Relaxed structures from a DFT study of SiH2(NHtBu)2 adsorbed on bare C54-TiSi2(001)

They can include metastable forms and reference structures, such as a clean host or a free molecule. Learned potentials proposed many of the starting structures, and made any amorphous part.

A slab (C8H22N2Si65Ti32), relaxed in r2SCAN+rVV10 with the first 48 atoms held:
129
Lattice="12.5473 0 0 -1.763 12.492 0 0 0 30" pbc="T T F"
Si 4.962 0.254 5
Ti 2.242 0.781 5
Si 12.07 1.307 5
Si 9.447 1.816 5
Ti 6.727 2.342 5
Si 4.008 2.869 5
Si 1.384 3.377 5
Ti 11.212 3.904 5
Si 8.493 4.43 5
Si 5.869 4.939 5
Ti 3.15 5.465 5
Si 0.43 5.992 5
Si 10.354 6.5 5
Ti 7.635 7.027 5
Si 4.915 7.553 5
Si 2.292 8.062 5
Ti -0.428 8.588 5
Si 9.4 9.115 5
Si 6.776 9.623 5
Ti 4.057 10.15 5
Si 1.337 10.676 5
Si -1.286 11.184 5
Ti 8.542 11.711 5
Si 5.822 12.238 5
Ti 0 0 7.127
Si 9.828 0.527 7.127
Si 7.204 1.035 7.127
Ti 4.485 1.562 7.127
Si 1.765 2.088 7.127
Si 11.689 2.596 7.127
Ti 8.97 3.123 7.127
Si 6.25 3.65 7.127
Si 3.627 4.158 7.127
Ti 0.907 4.684 7.127
Si 10.735 5.211 7.127
Si 8.112 5.719 7.127
Ti 5.392 6.246 7.127
Si 2.673 6.773 7.127
Si 0.049 7.281 7.127
Ti 9.877 7.808 7.127
Si 7.157 8.334 7.127
Si 4.534 8.842 7.127
Ti 1.815 9.369 7.127
Si -0.905 9.896 7.127
Si 9.019 10.404 7.127
Ti 6.299 10.931 7.127
Si 3.58 11.457 7.127
Si 0.956 11.965 7.127
Ti 2.686 3.119 9.244
Si 4.467 5.178 9.245
Ti 11.653 6.25 9.232
Si 3.543 0.565 9.309
Si 0.908 1.05 9.269
Ti 10.764 1.586 9.336
Si 8.062 2.067 9.273
Si 5.447 2.56 9.26
Si -0.045 3.709 9.29
Si 9.863 4.211 9.254
Ti 7.166 4.708 9.332
Si 1.838 5.677 9.297
Si 8.919 6.832 9.268
Si 6.297 7.318 9.276
Ti 3.598 7.781 9.3
Si 0.871 8.294 9.273
Si 10.814 8.799 9.29
Ti 8.088 9.371 9.252
Si 5.351 9.903 9.256
Si 2.754 10.45 9.287
Ti 0.036 10.922 9.311
Si 9.9 11.42 9.261
Si 7.275 11.924 9.293
Ti 4.538 12.467 9.375
Si 4.111 6.295 11.341
Si 2.851 9.129 11.275
Si 11.358 0.065 11.375
Ti 8.791 0.837 11.39
Si 5.5 1.341 11.365
Ti 0.371 2.384 11.38
Si 7.709 3.226 11.381
Si 10.248 3.17 11.408
Ti 4.997 3.882 11.375
Si 2.274 4.341 11.444
Ti 9.33 5.559 11.377
Si 6.638 6.188 11.41
Ti 1.361 6.934 11.441
Si 11.243 7.445 11.438
Ti 5.659 8.647 11.413
Si 0.425 9.419 11.422
Ti 10.39 10.104 11.407
Si -0.476 12.392 11.397
Si 3.024 1.993 11.515
Si -0.53 5.045 11.452
Si 8.448 8.125 11.45
Si 7.778 10.489 11.526
Ti 2.09 11.661 11.455
Si 5.529 11.294 11.619
H 5.051 8.79 13.248
H 2.885 11.272 13.151
Si 3.895 9.961 13.255
H 7.82 1.359 13.382
H 2.479 6.904 13.443
N 5.233 11.163 13.64
H 6.058 10.571 13.766
H 9.124 0.188 13.886
H 5.44 0.96 14.043
H 0.968 7.659 14.108
C 8.216 0.723 14.195
C 1.908 7.156 14.356
H 4.64 7.106 14.543
N 2.996 9.384 14.622
H 2.131 9.911 14.69
C 5.372 12.24 14.678
C 5.83 0.482 14.943
H 1.678 6.21 14.851
H 8.501 1.418 14.988
C 2.803 8.059 15.231
H 3.308 12.293 15.329
C 4.14 7.365 15.477
H 6.009 1.259 15.69
H 6.795 11.042 15.808
H 3.978 6.444 16.041
C 5.838 11.548 15.961
H 4.803 8.014 16.054
H 5.098 10.809 16.275
H 1.135 8.785 16.419
C 2.095 8.284 16.57
H 5.965 12.278 16.762
H 1.905 7.334 17.073
H 2.711 8.909 17.219

A slab (C8H22N2Si65Ti32), relaxed in r2SCAN+rVV10 with the first 48 atoms held:
129
Lattice="12.5473 0 0 -1.763 12.492 0 0 0 30" pbc="T T F"
Si 4.962 0.254 5
Ti 2.242 0.781 5
Si 12.07 1.307 5
Si 9.447 1.816 5
Ti 6.727 2.342 5
Si 4.008 2.869 5
Si 1.384 3.377 5
Ti 11.212 3.904 5
Si 8.493 4.43 5
Si 5.869 4.939 5
Ti 3.15 5.465 5
Si 0.43 5.992 5
Si 10.354 6.5 5
Ti 7.635 7.027 5
Si 4.915 7.553 5
Si 2.292 8.062 5
Ti -0.428 8.588 5
Si 9.4 9.115 5
Si 6.776 9.623 5
Ti 4.057 10.15 5
Si 1.337 10.676 5
Si -1.286 11.184 5
Ti 8.542 11.711 5
Si 5.822 12.238 5
Ti 0 0 7.127
Si 9.828 0.527 7.127
Si 7.204 1.035 7.127
Ti 4.485 1.562 7.127
Si 1.765 2.088 7.127
Si 11.689 2.596 7.127
Ti 8.97 3.123 7.127
Si 6.25 3.65 7.127
Si 3.627 4.158 7.127
Ti 0.907 4.684 7.127
Si 10.735 5.211 7.127
Si 8.112 5.719 7.127
Ti 5.392 6.246 7.127
Si 2.673 6.773 7.127
Si 0.049 7.281 7.127
Ti 9.877 7.808 7.127
Si 7.157 8.334 7.127
Si 4.534 8.842 7.127
Ti 1.815 9.369 7.127
Si -0.905 9.896 7.127
Si 9.019 10.404 7.127
Ti 6.299 10.931 7.127
Si 3.58 11.457 7.127
Si 0.956 11.965 7.127
Ti 6.284 0.003 9.243
Ti 2.703 3.118 9.248
Ti 11.652 6.249 9.246
Si 3.53 0.552 9.319
Si 0.901 1.083 9.255
Ti 10.749 1.57 9.327
Si 8.056 2.057 9.262
Si 5.424 2.54 9.29
Si -0.033 3.691 9.303
Si 9.874 4.193 9.259
Si 4.48 5.179 9.259
Si 1.844 5.671 9.303
Si 8.933 6.838 9.291
Si 6.301 7.32 9.264
Ti 3.604 7.808 9.339
Si 0.914 8.289 9.252
Si 10.829 8.825 9.338
Ti 8.076 9.377 9.254
Si 5.34 9.949 9.292
Si 2.716 10.446 9.277
Ti 0.03 10.934 9.271
Si 9.891 11.411 9.28
Si 7.264 11.911 9.291
Ti 7.177 4.687 9.36
Si 11.275 0.094 11.35
Si 0.471 9.436 11.337
Si -0.486 12.396 11.334
Ti 8.583 0.731 11.39
Ti 0.371 2.369 11.442
Si 10.22 3.08 11.386
Si 7.7 3.161 11.396
Ti 4.998 3.845 11.383
Si 2.263 4.319 11.448
Si -0.457 5.023 11.437
Ti 9.351 5.528 11.378
Si 6.64 6.213 11.397
Si 4.124 6.286 11.388
Ti 1.419 6.994 11.427
Ti 5.761 8.64 11.394
Si 3.023 9.28 11.364
Si 5.801 1.18 11.46
Si 3.082 1.905 11.463
Si 11.283 7.41 11.489
Si 8.633 8.197 11.46
Si 7.652 10.589 11.455
Si 4.893 11.298 11.46
Ti 2.137 11.708 11.505
Ti 10.567 10.223 11.566
H 1.389 11.228 13.242
H 10.731 10.495 13.414
H 12.126 1.633 13.504
Si -0.191 10.862 13.544
H 2.099 7.812 13.613
H 1.046 2.474 14.165
H 2.327 0.405 14.325
H 0.754 6.838 14.319
H -0.711 8.752 14.29
C 0.137 1.916 14.416
N -0.281 12.349 14.442
C 1.589 7.51 14.544
N 0.035 9.413 14.474
H 9.496 12.07 14.472
H 2.759 9.978 14.552
H 12.025 2.573 14.988
H 2.321 6.961 15.141
C 0.483 0.624 15.185
C 1.09 8.778 15.264
C 10 12.299 15.413
C 2.254 9.736 15.489
H 1.903 10.667 15.94
H 10.236 11.356 15.91
H 11.072 0.369 16.044
H 2.983 9.28 16.162
H 2.013 1.583 16.394
C 1.091 1.013 16.538
H -0.36 7.702 16.472
C 0.494 8.37 16.616
H 1.331 0.114 17.108
H 0.399 1.626 17.121
H 1.232 7.853 17.234
H 0.147 9.256 17.151

A slab (C8H22N2Si65Ti32), relaxed in r2SCAN+rVV10 with the first 48 atoms held:
129
Lattice="12.5473 0 0 -1.763 12.492 0 0 0 30" pbc="T T F"
Si 4.962 0.254 5
Ti 2.242 0.781 5
Si 12.07 1.307 5
Si 9.447 1.816 5
Ti 6.727 2.342 5
Si 4.008 2.869 5
Si 1.384 3.377 5
Ti 11.212 3.904 5
Si 8.493 4.43 5
Si 5.869 4.939 5
Ti 3.15 5.465 5
Si 0.43 5.992 5
Si 10.354 6.5 5
Ti 7.635 7.027 5
Si 4.915 7.553 5
Si 2.292 8.062 5
Ti -0.428 8.588 5
Si 9.4 9.115 5
Si 6.776 9.623 5
Ti 4.057 10.15 5
Si 1.337 10.676 5
Si -1.286 11.184 5
Ti 8.542 11.711 5
Si 5.822 12.238 5
Ti 0 0 7.127
Si 9.828 0.527 7.127
Si 7.204 1.035 7.127
Ti 4.485 1.562 7.127
Si 1.765 2.088 7.127
Si 11.689 2.596 7.127
Ti 8.97 3.123 7.127
Si 6.25 3.65 7.127
Si 3.627 4.158 7.127
Ti 0.907 4.684 7.127
Si 10.735 5.211 7.127
Si 8.112 5.719 7.127
Ti 5.392 6.246 7.127
Si 2.673 6.773 7.127
Si 0.049 7.281 7.127
Ti 9.877 7.808 7.127
Si 7.157 8.334 7.127
Si 4.534 8.842 7.127
Ti 1.815 9.369 7.127
Si -0.905 9.896 7.127
Si 9.019 10.404 7.127
Ti 6.299 10.931 7.127
Si 3.58 11.457 7.127
Si 0.956 11.965 7.127
Ti 2.676 3.124 9.242
Ti -0.866 6.253 9.239
Ti 8.097 9.358 9.24
Ti 4.505 12.49 9.248
Si 3.539 0.584 9.289
Si 0.904 1.066 9.254
Ti 10.758 1.557 9.339
Si 8.054 2.057 9.276
Si 5.436 2.578 9.31
Si -0.048 3.707 9.281
Si 9.874 4.214 9.269
Si 4.473 5.173 9.28
Si 1.862 5.67 9.283
Si 8.931 6.805 9.317
Si 6.311 7.312 9.261
Ti 3.605 7.812 9.312
Si 0.911 8.305 9.258
Si 10.824 8.787 9.288
Si 5.357 9.935 9.304
Si 2.729 10.432 9.258
Ti 0.032 10.934 9.344
Si 9.883 11.413 9.254
Si 7.248 11.902 9.295
Ti 7.193 4.649 9.382
Si 10.202 3.069 11.34
Si 11.31 0.038 11.368
Ti 8.6 0.702 11.404
Si 5.853 1.244 11.429
Si 3.149 1.926 11.447
Ti 0.369 2.392 11.37
Si 2.236 4.343 11.429
Si -0.453 5.05 11.447
Si 6.678 6.146 11.401
Si 4.134 6.375 11.359
Ti 1.444 6.986 11.389
Ti 5.768 8.604 11.427
Si 3.085 9.302 11.375
Si 0.558 9.418 11.386
Ti 10.422 10.098 11.386
Si 4.936 11.275 11.443
Ti 2.2 11.759 11.385
Si -0.481 12.462 11.388
Ti 4.977 3.911 11.504
Ti 9.364 5.514 11.506
Si 11.258 7.457 11.451
Si 8.48 8.157 11.467
Si 7.689 10.526 11.468
Si 7.709 3.084 11.584
H 5.451 4.457 13.333
H 8.676 5.394 13.324
H 9.542 1.297 13.429
Si 7.041 5.08 13.452
N 7.48 3.301 13.632
H 5.273 7.815 13.609
H 6.586 2.818 13.722
H 7.863 0.696 13.818
H 10.225 3.629 14.095
C 8.743 1.242 14.189
H 4.152 5.834 14.478
H 6.62 8.632 14.478
C 5.665 8.114 14.597
C 8.362 2.649 14.671
N 6.905 5.978 14.927
H 9.162 0.654 15.007
C 9.615 3.455 14.982
H 4.938 8.803 15.034
H 7.799 6.415 15.128
H 9.365 4.421 15.422
C 5.824 6.838 15.445
C 4.501 6.08 15.481
H 10.214 2.896 15.705
H 6.631 1.898 15.756
C 7.509 2.526 15.937
H 4.608 5.15 16.043
H 3.738 6.694 15.965
H 7.173 3.513 16.26
H 8.091 2.071 16.74
C 6.219 7.24 16.867
H 7.171 7.779 16.867
H 5.464 7.89 17.312
H 6.329 6.351 17.491

A slab (C8H22N2Si65Ti32), relaxed in r2SCAN+rVV10 with the first 48 atoms held:
129
Lattice="12.5473 0 0 -1.763 12.492 0 0 0 30" pbc="T T F"
Si 4.962 0.254 5
Ti 2.242 0.781 5
Si 12.07 1.307 5
Si 9.447 1.816 5
Ti 6.727 2.342 5
Si 4.008 2.869 5
Si 1.384 3.377 5
Ti 11.212 3.904 5
Si 8.493 4.43 5
Si 5.869 4.939 5
Ti 3.15 5.465 5
Si 0.43 5.992 5
Si 10.354 6.5 5
Ti 7.635 7.027 5
Si 4.915 7.553 5
Si 2.292 8.062 5
Ti -0.428 8.588 5
Si 9.4 9.115 5
Si 6.776 9.623 5
Ti 4.057 10.15 5
Si 1.337 10.676 5
Si -1.286 11.184 5
Ti 8.542 11.711 5
Si 5.822 12.238 5
Ti 0 0 7.127
Si 9.828 0.527 7.127
Si 7.204 1.035 7.127
Ti 4.485 1.562 7.127
Si 1.765 2.088 7.127
Si 11.689 2.596 7.127
Ti 8.97 3.123 7.127
Si 6.25 3.65 7.127
Si 3.627 4.158 7.127
Ti 0.907 4.684 7.127
Si 10.735 5.211 7.127
Si 8.112 5.719 7.127
Ti 5.392 6.246 7.127
Si 2.673 6.773 7.127
Si 0.049 7.281 7.127
Ti 9.877 7.808 7.127
Si 7.157 8.334 7.127
Si 4.534 8.842 7.127
Ti 1.815 9.369 7.127
Si -0.905 9.896 7.127
Si 9.019 10.404 7.127
Ti 6.299 10.931 7.127
Si 3.58 11.457 7.127
Si 0.956 11.965 7.127
Ti 2.685 3.141 9.234
Ti 4.523 12.472 9.235
Si 3.559 0.559 9.291
Si 0.904 1.062 9.265
Si 8.067 2.06 9.265
Si 5.411 2.567 9.29
Si -0.039 3.707 9.305
Si 9.877 4.2 9.254
Ti 7.189 4.68 9.321
Si 4.487 5.156 9.284
Si 1.851 5.686 9.284
Ti 11.664 6.248 9.25
Si 8.933 6.817 9.286
Si 6.305 7.294 9.264
Si 0.905 8.319 9.263
Si 10.823 8.797 9.287
Ti 8.093 9.365 9.25
Si 5.359 9.925 9.282
Si 2.721 10.457 9.283
Ti 0.02 10.934 9.325
Si 9.878 11.415 9.254
Si 7.247 11.907 9.307
Ti 10.759 1.561 9.352
Ti 3.604 7.806 9.377
Si 6.009 1.255 11.334
Si 2.96 1.876 11.344
Si 11.279 0.014 11.385
Ti 8.654 0.776 11.425
Ti 0.316 2.348 11.42
Si 10.24 3.11 11.384
Si 7.725 3.226 11.37
Si 2.132 4.395 11.402
Ti 9.353 5.522 11.393
Si 6.683 6.166 11.396
Si 4.162 6.254 11.414
Ti 1.441 7.01 11.386
Ti 5.771 8.602 11.386
Si 0.527 9.444 11.396
Si 3.047 9.36 11.414
Ti 10.405 10.092 11.393
Si 5.082 11.211 11.395
Si -0.517 12.395 11.373
Ti 4.947 3.742 11.494
Si -0.461 5.076 11.484
Si 11.261 7.43 11.472
Si 8.497 8.183 11.471
Si 7.674 10.536 11.485
Ti 2.262 11.87 11.487
H 3.917 0.034 13.265
H 5.077 3.078 13.273
Si 4.501 1.553 13.444
H 0.667 1.466 13.614
H 8.329 1.682 13.558
H 3.085 3.2 14.209
H 4.156 12.382 14.166
H 6.562 12.472 14.183
H 0.692 3.133 14.311
N 5.809 0.875 14.38
N 3.205 2.213 14.407
C 8.265 1.04 14.455
C 0.754 2.063 14.538
H 6.931 3.422 14.538
H 0.294 12.16 14.508
H 9.132 1.284 15.074
C 6.938 1.345 15.181
C 2.095 1.723 15.221
H -0.099 1.795 15.166
C 2.194 0.218 15.441
C 6.831 2.84 15.455
H 5.865 3.077 15.908
H 1.407 12.447 15.854
H 7.621 3.147 16.143
H -0.341 12.388 16.142
H 5.216 11.991 16.329
H 2.104 3.525 16.437
C 6.928 0.576 16.509
C 2.146 2.442 16.576
H 6.005 0.788 17.052
H 7.778 0.859 17.135
H 3.079 2.2 17.087
H 1.309 2.146 17.212

A slab (C8H22N2Si65Ti32), relaxed in r2SCAN+rVV10 with the first 48 atoms held:
129
Lattice="12.5473 0 0 -1.763 12.492 0 0 0 30" pbc="T T F"
Si 4.962 0.254 5
Ti 2.242 0.781 5
Si 12.07 1.307 5
Si 9.447 1.816 5
Ti 6.727 2.342 5
Si 4.008 2.869 5
Si 1.384 3.377 5
Ti 11.212 3.904 5
Si 8.493 4.43 5
Si 5.869 4.939 5
Ti 3.15 5.465 5
Si 0.43 5.992 5
Si 10.354 6.5 5
Ti 7.635 7.027 5
Si 4.915 7.553 5
Si 2.292 8.062 5
Ti -0.428 8.588 5
Si 9.4 9.115 5
Si 6.776 9.623 5
Ti 4.057 10.15 5
Si 1.337 10.676 5
Si -1.286 11.184 5
Ti 8.542 11.711 5
Si 5.822 12.238 5
Ti 0 0 7.127
Si 9.828 0.527 7.127
Si 7.204 1.035 7.127
Ti 4.485 1.562 7.127
Si 1.765 2.088 7.127
Si 11.689 2.596 7.127
Ti 8.97 3.123 7.127
Si 6.25 3.65 7.127
Si 3.627 4.158 7.127
Ti 0.907 4.684 7.127
Si 10.735 5.211 7.127
Si 8.112 5.719 7.127
Ti 5.392 6.246 7.127
Si 2.673 6.773 7.127
Si 0.049 7.281 7.127
Ti 9.877 7.808 7.127
Si 7.157 8.334 7.127
Si 4.534 8.842 7.127
Ti 1.815 9.369 7.127
Si -0.905 9.896 7.127
Si 9.019 10.404 7.127
Ti 6.299 10.931 7.127
Si 3.58 11.457 7.127
Si 0.956 11.965 7.127
Ti 8.077 9.38 9.245
Ti 4.518 12.485 9.242
Si 3.54 0.576 9.277
Si 0.892 1.095 9.29
Ti 10.748 1.549 9.28
Si 8.066 2.043 9.259
Si 5.431 2.536 9.278
Ti 2.693 3.124 9.281
Si -0.031 3.661 9.31
Si 9.884 4.145 9.269
Ti 7.178 4.673 9.338
Si 4.469 5.205 9.261
Ti 11.64 6.249 9.298
Si 8.934 6.839 9.282
Si 6.299 7.33 9.25
Ti 3.607 7.807 9.327
Si 0.907 8.28 9.287
Si 10.805 8.843 9.25
Si 5.351 9.942 9.285
Si 2.727 10.422 9.263
Ti 0.028 10.941 9.332
Si 9.863 11.442 9.252
Si 7.247 11.92 9.285
Si 1.815 5.705 9.354
Si 11.098 7.647 11.33
Si 11.273 0.115 11.352
Ti 8.59 0.716 11.392
Si 3.316 1.854 11.406
Si 10.275 2.966 11.353
Si 7.771 3.159 11.401
Ti 5.159 3.906 11.357
Ti 9.335 5.51 11.375
Si 6.705 6.23 11.375
Si 4.198 6.349 11.399
Ti 5.78 8.644 11.388
Si 3.12 9.309 11.403
Si 0.598 9.456 11.37
Ti 10.403 10.16 11.382
Ti 2.198 11.743 11.378
Si -0.502 12.432 11.384
Si 5.891 1.194 11.459
Ti 0.401 2.447 11.532
Si 2.553 4.354 11.453
Si -0.615 4.963 11.466
Si 8.51 8.201 11.477
Si 7.693 10.552 11.47
Si 4.914 11.306 11.463
Ti 1.333 6.949 11.565
H 10.791 5.399 12.629
Si 1.7 4.393 13.579
H 12.001 3.645 13.773
N 1.553 6.218 13.784
H 2.551 6.465 13.808
N 0.374 3.22 13.865
H 1.357 0.646 14.037
H 11.415 1.011 14.028
H 0.615 8.8 14.012
H 11.506 6.973 14.226
H 2.685 4.014 14.641
H 2.235 8.652 14.705
C 1.456 1.253 14.938
H 2.43 1.744 14.915
C 1.181 8.407 14.859
C 11.522 1.553 14.97
C 0.322 2.264 15.041
H 10.695 2.266 15.047
C 0.977 6.903 15.005
C -0.51 6.6 15.103
H -0.701 5.528 15.18
H 1.43 0.588 15.803
H 11.433 0.838 15.79
H 0.842 8.916 15.764
H -0.926 7.08 15.99
H 2.788 6.657 16.174
C 1.72 6.441 16.258
C 0.423 2.997 16.378
H 1.602 5.375 16.43
H 1.418 3.419 16.517
H -0.32 3.794 16.458
H 1.337 6.969 17.133
H 0.245 2.293 17.193

A slab (C8H22N2Si65Ti32), relaxed in r2SCAN+rVV10 with the first 48 atoms held:
129
Lattice="12.5473 0 0 -1.763 12.492 0 0 0 30" pbc="T T F"
Si 4.962 0.254 5
Ti 2.242 0.781 5
Si 12.07 1.307 5
Si 9.447 1.816 5
Ti 6.727 2.342 5
Si 4.008 2.869 5
Si 1.384 3.377 5
Ti 11.212 3.904 5
Si 8.493 4.43 5
Si 5.869 4.939 5
Ti 3.15 5.465 5
Si 0.43 5.992 5
Si 10.354 6.5 5
Ti 7.635 7.027 5
Si 4.915 7.553 5
Si 2.292 8.062 5
Ti -0.428 8.588 5
Si 9.4 9.115 5
Si 6.776 9.623 5
Ti 4.057 10.15 5
Si 1.337 10.676 5
Si -1.286 11.184 5
Ti 8.542 11.711 5
Si 5.822 12.238 5
Ti 0 0 7.127
Si 9.828 0.527 7.127
Si 7.204 1.035 7.127
Ti 4.485 1.562 7.127
Si 1.765 2.088 7.127
Si 11.689 2.596 7.127
Ti 8.97 3.123 7.127
Si 6.25 3.65 7.127
Si 3.627 4.158 7.127
Ti 0.907 4.684 7.127
Si 10.735 5.211 7.127
Si 8.112 5.719 7.127
Ti 5.392 6.246 7.127
Si 2.673 6.773 7.127
Si 0.049 7.281 7.127
Ti 9.877 7.808 7.127
Si 7.157 8.334 7.127
Si 4.534 8.842 7.127
Ti 1.815 9.369 7.127
Si -0.905 9.896 7.127
Si 9.019 10.404 7.127
Ti 6.299 10.931 7.127
Si 3.58 11.457 7.127
Si 0.956 11.965 7.127
Ti 6.279 0.001 9.239
Si 8.068 2.038 9.248
Ti 2.708 3.126 9.248
Si 9.883 4.168 9.248
Ti 8.085 9.376 9.234
Si 2.717 10.426 9.249
Si 3.537 0.582 9.288
Si 0.903 1.101 9.286
Ti 10.748 1.555 9.325
Si 5.435 2.538 9.274
Si -0.012 3.66 9.34
Ti 7.174 4.694 9.34
Si 4.468 5.212 9.263
Si 1.853 5.695 9.336
Ti -0.875 6.241 9.27
Si 8.93 6.838 9.275
Si 6.311 7.329 9.258
Si 0.923 8.283 9.29
Si 10.82 8.79 9.271
Si 5.355 9.941 9.277
Ti 0.025 10.937 9.342
Si 9.884 11.434 9.254
Si 7.245 11.918 9.276
Ti 3.616 7.792 9.393
Ti 5.105 3.901 11.345
Ti 9.188 5.456 11.344
Si 11.256 0.032 11.381
Ti 8.586 0.713 11.372
Si 3.284 1.934 11.445
Si 10.174 3.03 11.369
Si 7.687 3.119 11.39
Si 2.46 4.366 11.428
Si 11.779 4.996 11.432
Si 6.58 6.218 11.387
Si 11.011 7.482 11.392
Ti 5.809 8.688 11.381
Si 3.09 9.334 11.353
Si 0.554 9.437 11.386
Ti 10.412 10.108 11.365
Ti 2.178 11.746 11.378
Si -0.521 12.446 11.377
Si 5.83 1.185 11.458
Ti 1.265 6.939 11.534
Si 8.482 8.175 11.456
Si 7.716 10.559 11.457
Si 4.909 11.311 11.455
Ti 0.475 2.449 11.563
Si 4.135 6.352 11.607
H 3.961 6.794 13.055
Si 0.185 4.905 13.528
H 1.687 3.103 13.823
N 0.67 3.182 13.83
H 2.298 5.97 13.798
N 1.325 6.277 13.813
H 11.015 1.519 13.924
H -0.189 8.601 14.036
H 2.327 8.781 13.995
H 0.753 0.494 14.055
H 11.675 5.108 14.56
C 11.212 2.099 14.829
H 10.644 3.03 14.768
H -0.995 7.281 14.896
C -0.146 7.966 14.922
C 2.331 8.228 14.936
C 0.919 1.038 14.986
C 0.155 2.359 14.995
C 1.183 7.226 14.993
H 3.298 7.731 15.038
H 1.994 1.205 15.098
H 10.842 1.529 15.683
H 0.584 0.41 15.814
H -0.25 8.601 15.805
H 2.228 8.945 15.753
C 0.409 3.06 16.327
H 2.178 5.834 16.332
C 1.279 6.455 16.307
H 1.454 3.367 16.419
H -0.227 3.936 16.439
H 0.409 5.819 16.455
H 0.183 2.378 17.15
H 1.328 7.154 17.143

A slab (C8H22N2Si65Ti32), relaxed in r2SCAN+rVV10 with the first 48 atoms held:
129
Lattice="12.5473 0 0 -1.763 12.492 0 0 0 30" pbc="T T F"
Si 4.962 0.254 5
Ti 2.242 0.781 5
Si 12.07 1.307 5
Si 9.447 1.816 5
Ti 6.727 2.342 5
Si 4.008 2.869 5
Si 1.384 3.377 5
Ti 11.212 3.904 5
Si 8.493 4.43 5
Si 5.869 4.939 5
Ti 3.15 5.465 5
Si 0.43 5.992 5
Si 10.354 6.5 5
Ti 7.635 7.027 5
Si 4.915 7.553 5
Si 2.292 8.062 5
Ti -0.428 8.588 5
Si 9.4 9.115 5
Si 6.776 9.623 5
Ti 4.057 10.15 5
Si 1.337 10.676 5
Si -1.286 11.184 5
Ti 8.542 11.711 5
Si 5.822 12.238 5
Ti 0 0 7.127
Si 9.828 0.527 7.127
Si 7.204 1.035 7.127
Ti 4.485 1.562 7.127
Si 1.765 2.088 7.127
Si 11.689 2.596 7.127
Ti 8.97 3.123 7.127
Si 6.25 3.65 7.127
Si 3.627 4.158 7.127
Ti 0.907 4.684 7.127
Si 10.735 5.211 7.127
Si 8.112 5.719 7.127
Ti 5.392 6.246 7.127
Si 2.673 6.773 7.127
Si 0.049 7.281 7.127
Ti 9.877 7.808 7.127
Si 7.157 8.334 7.127
Si 4.534 8.842 7.127
Ti 1.815 9.369 7.127
Si -0.905 9.896 7.127
Si 9.019 10.404 7.127
Ti 6.299 10.931 7.127
Si 3.58 11.457 7.127
Si 0.956 11.965 7.127
Si 0.905 1.085 9.247
Si 8.06 2.065 9.249
Ti 2.681 3.127 9.235
Ti -0.875 6.255 9.243
Ti 4.514 12.482 9.249
Si 3.547 0.583 9.29
Ti 10.752 1.581 9.341
Si 5.427 2.556 9.289
Si -0.053 3.708 9.273
Si 9.868 4.22 9.284
Ti 7.168 4.681 9.322
Si 4.456 5.192 9.271
Si 1.849 5.674 9.284
Si 8.905 6.773 9.345
Si 6.324 7.299 9.302
Ti 3.6 7.809 9.28
Si 0.923 8.3 9.255
Si 10.857 8.795 9.279
Ti 8.104 9.356 9.299
Si 5.377 9.901 9.347
Si 2.739 10.423 9.252
Ti 0.036 10.944 9.341
Si 9.875 11.449 9.254
Si 7.242 11.918 9.278
Si 7.644 3.17 11.341
Si 3.156 9.288 11.342
Ti 10.554 10.193 11.346
Si 1.316 0.025 11.383
Si 11.34 0.099 11.388
Ti 8.582 0.751 11.38
Si 5.835 1.214 11.441
Ti 0.379 2.416 11.38
Si 10.217 3.076 11.384
Ti 4.979 3.851 11.428
Si -0.4 5.026 11.402
Si 6.511 5.969 11.427
Si 4.056 6.398 11.361
Ti 1.439 6.993 11.388
Si 0.629 9.424 11.389
Si 7.63 10.706 11.388
Ti 2.208 11.751 11.38
Si 3.101 1.937 11.456
Si 2.293 4.322 11.453
Si 11.252 7.464 11.466
Si 8.848 8.252 11.484
Si 4.912 11.324 11.496
Ti 9.324 5.505 11.572
Ti 5.785 8.497 11.556
H 6.062 4.834 12.662
Si 8.137 7.676 13.579
H 7.652 5.359 13.727
N 8.495 5.924 13.835
N 6.457 8.381 13.782
H 6.683 9.383 13.822
H 3.71 8.628 13.938
H 9.472 3.436 14.11
H 11.178 5.287 14.061
H 4.667 6.36 14.143
H 4.524 10.036 14.635
H 8.952 8.314 14.661
C 4.288 8.98 14.795
C 10.721 5.744 14.94
H 10.864 6.824 14.868
C 9.072 3.868 15.029
C 9.246 5.384 15.045
C 5.553 8.148 14.975
H 8.015 3.593 15.103
C 5.179 6.675 15.055
H 6.052 6.038 15.192
H 3.661 8.899 15.685
H 11.248 5.384 15.826
H 9.599 3.424 15.876
H 4.509 6.511 15.901
C 6.258 8.617 16.248
H 6.494 9.683 16.183
C 8.701 5.922 16.368
H 7.183 8.075 16.424
H 7.632 5.735 16.475
H 8.89 6.99 16.468
H 5.607 8.469 17.112
H 9.208 5.418 17.193
